Relaxed structures: Fm-3m TiN(100) on I-42d ZnGeP2(110)

9 cells of TiN(100) on 2 of ZnGeP2(110), with [01-3] along [1-11]; the film is strained by +3.7% and −1.9% in the plane and −0.1% along its normal. The learned potential PET-MAD placed the film on the substrate, for up to three pairs of terminations. DFT then relaxed up to 6 Å on each side of the interface, with the rest of the substrate held and the rest of the film rigid, and the same atoms of each slab alone.

The strained slab of Fm-3m TiN(100) alone (54 N and 54 Ti atoms), relaxed in r2SCAN+rVV10:
108
Lattice="6.5786 0 0 2.3926 12.4735 0 0 0 24" pbc="T T F"
N 4.509 0.865 6.696
N 1.851 2.251 6.696
N 5.772 3.637 6.696
N 3.114 5.022 6.696
N 7.034 6.408 6.696
N 4.376 7.794 6.696
N 8.297 9.181 6.696
N 5.639 10.566 6.696
N 2.981 11.952 6.696
Ti 2.549 0.171 6.864
Ti 6.469 1.557 6.864
Ti 3.811 2.943 6.864
Ti 1.153 4.329 6.864
Ti 5.074 5.715 6.864
Ti 2.416 7.101 6.864
Ti 6.337 8.487 6.864
Ti 3.679 9.873 6.864
Ti 7.599 11.258 6.864
N 2.549 0.172 8.832
N 6.469 1.557 8.832
N 3.812 2.943 8.832
N 1.153 4.33 8.832
N 5.074 5.715 8.832
N 2.416 7.101 8.832
N 6.337 8.487 8.832
N 3.679 9.873 8.832
N 7.6 11.259 8.832
Ti 4.509 0.865 8.866
Ti 1.851 2.251 8.866
Ti 5.772 3.637 8.866
Ti 3.114 5.022 8.866
Ti 7.034 6.409 8.866
Ti 4.376 7.795 8.866
Ti 8.297 9.18 8.866
Ti 5.639 10.566 8.866
Ti 2.981 11.952 8.866
Ti 2.55 0.171 10.92
Ti 6.47 1.557 10.92
Ti 3.811 2.944 10.92
Ti 1.153 4.329 10.92
Ti 5.075 5.714 10.92
Ti 2.417 7.101 10.92
Ti 6.337 8.487 10.92
Ti 3.679 9.873 10.92
Ti 7.6 11.259 10.92
N 4.51 0.865 10.973
N 1.851 2.25 10.973
N 5.772 3.636 10.973
N 3.114 5.023 10.973
N 7.035 6.408 10.973
N 4.377 7.794 10.973
N 8.297 9.18 10.973
N 5.64 10.565 10.973
N 2.982 11.952 10.973
N 2.55 0.171 13.041
N 6.471 1.556 13.041
N 3.813 2.942 13.041
N 1.155 4.328 13.041
N 5.075 5.714 13.041
N 2.417 7.1 13.041
N 6.338 8.486 13.041
N 3.68 9.872 13.041
N 7.601 11.258 13.041
Ti 4.509 0.866 13.069
Ti 1.851 2.252 13.069
Ti 5.771 3.638 13.069
Ti 3.113 5.024 13.069
Ti 7.034 6.41 13.069
Ti 4.376 7.796 13.069
Ti 8.297 9.182 13.069
Ti 5.639 10.568 13.069
Ti 2.981 11.954 13.069
Ti 2.548 0.171 15.146
Ti 6.468 1.557 15.146
Ti 3.81 2.943 15.146
Ti 1.153 4.329 15.146
Ti 5.073 5.715 15.146
Ti 2.415 7.1 15.146
Ti 6.336 8.486 15.146
Ti 3.678 9.872 15.146
Ti 7.598 11.258 15.146
N 4.51 0.863 15.166
N 1.852 2.249 15.166
N 5.772 3.635 15.166
N 3.114 5.021 15.166
N 7.035 6.407 15.166
N 4.377 7.793 15.166
N 8.298 9.178 15.166
N 5.64 10.565 15.166
N 2.982 11.95 15.166
Ti 4.51 0.863 17.139
Ti 1.852 2.249 17.139
Ti 5.772 3.635 17.139
Ti 3.114 5.02 17.139
Ti 7.035 6.406 17.139
Ti 4.377 7.792 17.139
Ti 8.298 9.178 17.139
Ti 5.64 10.564 17.139
Ti 2.982 11.95 17.139
N 2.549 0.172 17.315
N 6.47 1.558 17.315
N 3.812 2.944 17.315
N 1.154 4.33 17.315
N 5.075 5.716 17.315
N 2.417 7.102 17.315
N 6.337 8.488 17.315
N 3.679 9.874 17.315
N 7.6 11.26 17.315
